Relaxed structures from a DFT study of AsH3 adsorbed on bare α-quartz SiO2(0001), closed by siloxane bridges

They can include metastable forms and reference structures, such as a clean host or a free molecule. Learned potentials proposed many of the starting structures, and made any amorphous part.

A slab (AsH17O77Si35), relaxed in r2SCAN+rVV10 with the first 56 atoms held:
130
Lattice="12.8783 0 0 -6.4392 11.153 0 0 0 25" pbc="T T F"
O 4.898 0.035 5
H 0.004 0.703 5.009
O 0.299 1.628 5
H 8.283 2.296 5.009
O 8.578 3.221 5
H 3.683 3.89 5.009
O 3.978 4.815 5
H -0.916 5.483 5.009
O -0.621 6.408 5
H 7.363 7.076 5.009
O 7.658 8.001 5
H 2.764 8.669 5.009
O 3.058 9.595 5
H -1.836 10.263 5.009
H 6.634 0.006 5.192
H 2.035 1.599 5.192
H 10.314 3.192 5.192
H 5.714 4.786 5.192
H 1.115 6.379 5.192
H -3.485 7.972 5.192
H 4.794 9.565 5.192
O 7.541 0.274 5.441
O 2.942 1.867 5.441
O -1.658 3.46 5.441
O 6.621 5.053 5.441
O 2.022 6.647 5.441
O -2.578 8.24 5.441
O 5.701 9.833 5.441
Si 4.106 0.968 6.098
Si -0.493 2.562 6.098
Si 7.786 4.155 6.098
Si 3.187 5.748 6.098
Si -1.413 7.341 6.098
Si 6.866 8.935 6.098
Si 2.267 10.528 6.098
O 9.677 0.513 6.697
O 5.077 2.107 6.697
O 0.478 3.7 6.697
O 8.757 5.293 6.697
O 4.157 6.887 6.697
O -0.442 8.48 6.697
O -5.042 10.073 6.697
O -0.869 1.538 7.291
O 7.41 3.131 7.291
O 2.81 4.724 7.291
O -1.789 6.317 7.291
O 6.49 7.911 7.291
O 1.891 9.504 7.291
O -2.709 11.097 7.291
Si 10.744 0.739 7.89
Si 6.144 2.333 7.89
Si 1.545 3.926 7.89
Si -3.054 5.519 7.89
Si 5.224 7.113 7.89
Si 0.625 8.706 7.89
Si -3.974 10.299 7.89
O 6.543 0.881 8.458
O 1.947 2.474 8.456
O 10.223 4.065 8.454
O 5.624 5.661 8.458
O 1.024 7.254 8.458
O -3.575 8.847 8.458
O 4.704 10.44 8.457
O 10.154 1.574 9.134
O 5.554 3.168 9.134
O 0.955 4.761 9.134
O -3.643 6.354 9.134
O 4.632 7.947 9.133
O 0.033 9.541 9.133
O -4.564 11.134 9.134
Si 1.864 1.482 9.717
Si 10.14 3.075 9.717
Si 5.541 4.668 9.719
Si 0.943 6.261 9.719
Si -3.657 7.854 9.719
Si 4.62 9.447 9.719
Si 0.021 11.041 9.719
O 7.704 0.241 10.689
O 0.55 1.59 10.665
O 3.106 1.836 10.69
O 8.829 3.18 10.668
O -1.494 3.435 10.686
O 4.229 4.773 10.669
O 6.785 5.023 10.69
O -0.369 6.365 10.67
O 2.186 6.617 10.69
O 7.909 7.958 10.669
O -2.413 8.209 10.69
O 3.308 9.553 10.668
O 5.864 9.799 10.689
O -1.291 11.146 10.669
Si 7.83 0.318 12.304
Si 0.509 1.432 12.289
Si 3.231 1.912 12.305
Si 8.786 3.027 12.293
Si -1.368 3.507 12.3
Si 4.187 4.62 12.294
Si 6.911 5.098 12.305
Si -0.412 6.213 12.295
Si 2.312 6.692 12.305
Si 7.867 7.806 12.295
Si -2.287 8.284 12.305
Si 3.267 9.4 12.293
Si 5.993 9.877 12.304
Si -1.334 10.993 12.294
O 8.862 1.475 12.705
O 4.262 3.069 12.709
O -0.336 4.661 12.709
O 7.943 6.254 12.709
O 3.343 7.849 12.708
O -1.256 9.442 12.708
O -5.851 11.033 12.699
O -0.843 2.086 12.844
O 3.759 0.496 12.856
O 6.377 0.598 12.934
O 1.776 2.193 12.933
O 7.439 3.682 12.855
O 10.057 3.783 12.934
O 2.84 5.276 12.856
O 5.458 5.378 12.935
O -1.759 6.868 12.856
O 0.859 6.971 12.936
O 6.52 8.461 12.856
O -3.741 8.564 12.935
O 1.922 10.057 12.857
O 4.539 10.159 12.933
H 10.181 1.02 15.211
As 11.51 1.143 15.928
H -1.424 2.658 15.867
H 10.84 1.129 17.29

A slab (AsH17O77Si35), relaxed in r2SCAN+rVV10 with the first 56 atoms held:
130
Lattice="12.8783 0 0 -6.4392 11.153 0 0 0 25" pbc="T T F"
O 4.898 0.035 5
H 0.004 0.703 5.009
O 0.299 1.628 5
H 8.283 2.296 5.009
O 8.578 3.221 5
H 3.683 3.89 5.009
O 3.978 4.815 5
H -0.916 5.483 5.009
O -0.621 6.408 5
H 7.363 7.076 5.009
O 7.658 8.001 5
H 2.764 8.669 5.009
O 3.058 9.595 5
H -1.836 10.263 5.009
H 6.634 0.006 5.192
H 2.035 1.599 5.192
H 10.314 3.192 5.192
H 5.714 4.786 5.192
H 1.115 6.379 5.192
H -3.485 7.972 5.192
H 4.794 9.565 5.192
O 7.541 0.274 5.441
O 2.942 1.867 5.441
O -1.658 3.46 5.441
O 6.621 5.053 5.441
O 2.022 6.647 5.441
O -2.578 8.24 5.441
O 5.701 9.833 5.441
Si 4.106 0.968 6.098
Si -0.493 2.562 6.098
Si 7.786 4.155 6.098
Si 3.187 5.748 6.098
Si -1.413 7.341 6.098
Si 6.866 8.935 6.098
Si 2.267 10.528 6.098
O 9.677 0.513 6.697
O 5.077 2.107 6.697
O 0.478 3.7 6.697
O 8.757 5.293 6.697
O 4.157 6.887 6.697
O -0.442 8.48 6.697
O -5.042 10.073 6.697
O -0.869 1.538 7.291
O 7.41 3.131 7.291
O 2.81 4.724 7.291
O -1.789 6.317 7.291
O 6.49 7.911 7.291
O 1.891 9.504 7.291
O -2.709 11.097 7.291
Si 10.744 0.739 7.89
Si 6.144 2.333 7.89
Si 1.545 3.926 7.89
Si -3.054 5.519 7.89
Si 5.224 7.113 7.89
Si 0.625 8.706 7.89
Si -3.974 10.299 7.89
O 6.543 0.88 8.457
O 1.945 2.474 8.457
O 10.222 4.066 8.455
O 5.624 5.66 8.456
O 1.026 7.253 8.453
O -3.575 8.846 8.457
O 4.706 10.44 8.457
O 10.15 1.573 9.133
O 5.554 3.168 9.133
O 0.955 4.761 9.134
O -3.644 6.354 9.134
O 4.634 7.948 9.134
O 0.035 9.54 9.134
O -4.564 11.134 9.134
Si 1.862 1.481 9.718
Si 10.138 3.073 9.716
Si 5.541 4.668 9.718
Si 0.943 6.262 9.716
Si -3.658 7.854 9.718
Si 4.622 9.448 9.719
Si 0.022 11.041 9.719
O 7.704 0.244 10.689
O 0.549 1.586 10.667
O 3.105 1.836 10.689
O 8.827 3.18 10.667
O -1.495 3.426 10.685
O 4.229 4.773 10.667
O 6.785 5.023 10.689
O -0.371 6.371 10.663
O 2.185 6.619 10.687
O 7.908 7.959 10.668
O -2.415 8.21 10.689
O 3.309 9.554 10.668
O 5.865 9.803 10.689
O -1.291 11.145 10.668
Si 7.831 0.319 12.304
Si 0.507 1.433 12.291
Si 3.231 1.912 12.304
Si 8.786 3.028 12.293
Si -1.368 3.504 12.299
Si 4.186 4.62 12.292
Si 6.91 5.098 12.304
Si -0.413 6.215 12.287
Si 2.312 6.692 12.303
Si 7.866 7.806 12.293
Si -2.288 8.284 12.304
Si 3.266 9.4 12.293
Si 5.991 9.878 12.304
Si -1.333 10.992 12.294
O 8.862 1.476 12.707
O 4.263 3.068 12.706
O -0.331 4.66 12.693
O 7.942 6.255 12.707
O 3.342 7.848 12.708
O -1.257 9.441 12.709
O -5.856 11.035 12.708
O 2.837 5.274 12.848
O 3.759 0.495 12.855
O 6.377 0.598 12.934
O -0.84 2.088 12.852
O 1.777 2.192 12.933
O 7.44 3.683 12.855
O 10.059 3.787 12.931
O 5.456 5.378 12.933
O -1.76 6.866 12.852
O 0.857 6.971 12.932
O 6.519 8.462 12.855
O -3.742 8.563 12.935
O 1.92 10.056 12.854
O 4.537 10.158 12.934
H -0.16 3.283 15.473
H -0.525 5.418 15.668
As 0.64 4.485 15.937
H 0.192 4.281 17.373

A slab (AsH17O77Si35), relaxed in r2SCAN+rVV10 with the first 56 atoms held:
130
Lattice="12.8783 0 0 -6.4392 11.153 0 0 0 25" pbc="T T F"
O 4.898 0.035 5
H 0.004 0.703 5.009
O 0.299 1.628 5
H 8.283 2.296 5.009
O 8.578 3.221 5
H 3.683 3.89 5.009
O 3.978 4.815 5
H -0.916 5.483 5.009
O -0.621 6.408 5
H 7.363 7.076 5.009
O 7.658 8.001 5
H 2.764 8.669 5.009
O 3.058 9.595 5
H -1.836 10.263 5.009
H 6.634 0.006 5.192
H 2.035 1.599 5.192
H 10.314 3.192 5.192
H 5.714 4.786 5.192
H 1.115 6.379 5.192
H -3.485 7.972 5.192
H 4.794 9.565 5.192
O 7.541 0.274 5.441
O 2.942 1.867 5.441
O -1.658 3.46 5.441
O 6.621 5.053 5.441
O 2.022 6.647 5.441
O -2.578 8.24 5.441
O 5.701 9.833 5.441
Si 4.106 0.968 6.098
Si -0.493 2.562 6.098
Si 7.786 4.155 6.098
Si 3.187 5.748 6.098
Si -1.413 7.341 6.098
Si 6.866 8.935 6.098
Si 2.267 10.528 6.098
O 9.677 0.513 6.697
O 5.077 2.107 6.697
O 0.478 3.7 6.697
O 8.757 5.293 6.697
O 4.157 6.887 6.697
O -0.442 8.48 6.697
O -5.042 10.073 6.697
O -0.869 1.538 7.291
O 7.41 3.131 7.291
O 2.81 4.724 7.291
O -1.789 6.317 7.291
O 6.49 7.911 7.291
O 1.891 9.504 7.291
O -2.709 11.097 7.291
Si 10.744 0.739 7.89
Si 6.144 2.333 7.89
Si 1.545 3.926 7.89
Si -3.054 5.519 7.89
Si 5.224 7.113 7.89
Si 0.625 8.706 7.89
Si -3.974 10.299 7.89
O 6.543 0.88 8.457
O 1.944 2.473 8.455
O 10.224 4.066 8.457
O 5.625 5.661 8.456
O 1.025 7.253 8.455
O -3.574 8.847 8.457
O 4.705 10.44 8.457
O 10.153 1.574 9.134
O 5.554 3.168 9.134
O 0.956 4.761 9.135
O -3.644 6.354 9.134
O 4.634 7.948 9.134
O 0.035 9.541 9.134
O -4.567 11.133 9.133
Si 1.861 1.48 9.716
Si 10.14 3.074 9.718
Si 5.542 4.669 9.718
Si 0.942 6.262 9.717
Si -3.657 7.854 9.718
Si 4.622 9.448 9.719
Si 0.022 11.041 9.719
O 7.705 0.243 10.689
O 0.547 1.586 10.664
O 3.105 1.833 10.685
O 8.828 3.18 10.668
O -1.495 3.428 10.689
O 4.229 4.777 10.666
O 6.785 5.023 10.689
O -0.37 6.368 10.667
O 2.185 6.619 10.688
O 7.909 7.96 10.668
O -2.414 8.21 10.689
O 3.31 9.553 10.668
O 5.865 9.803 10.689
O -1.29 11.146 10.669
Si 7.831 0.319 12.304
Si 0.506 1.433 12.288
Si 3.235 1.912 12.3
Si 8.785 3.027 12.293
Si -1.369 3.505 12.304
Si 4.188 4.621 12.292
Si 6.911 5.099 12.304
Si -0.413 6.214 12.291
Si 2.312 6.692 12.303
Si 7.866 7.807 12.293
Si -2.288 8.285 12.304
Si 3.267 9.4 12.293
Si 5.992 9.879 12.304
Si -1.333 10.993 12.294
O 8.863 1.476 12.707
O 4.267 3.068 12.698
O -0.336 4.662 12.704
O 7.943 6.255 12.707
O 3.343 7.849 12.708
O -1.256 9.442 12.709
O -5.855 11.036 12.707
O 3.758 0.496 12.853
O 6.377 0.598 12.934
O -0.838 2.09 12.855
O 1.778 2.195 12.924
O 7.439 3.682 12.854
O 10.056 3.785 12.934
O 2.839 5.275 12.851
O 5.457 5.38 12.933
O -1.759 6.869 12.854
O 0.858 6.969 12.935
O 6.52 8.463 12.855
O -3.742 8.565 12.934
O 1.92 10.056 12.855
O 4.538 10.159 12.934
H 1.003 4.345 15.197
H 0.972 2.302 15.944
As 1.966 3.448 15.947
H 1.462 3.94 17.292
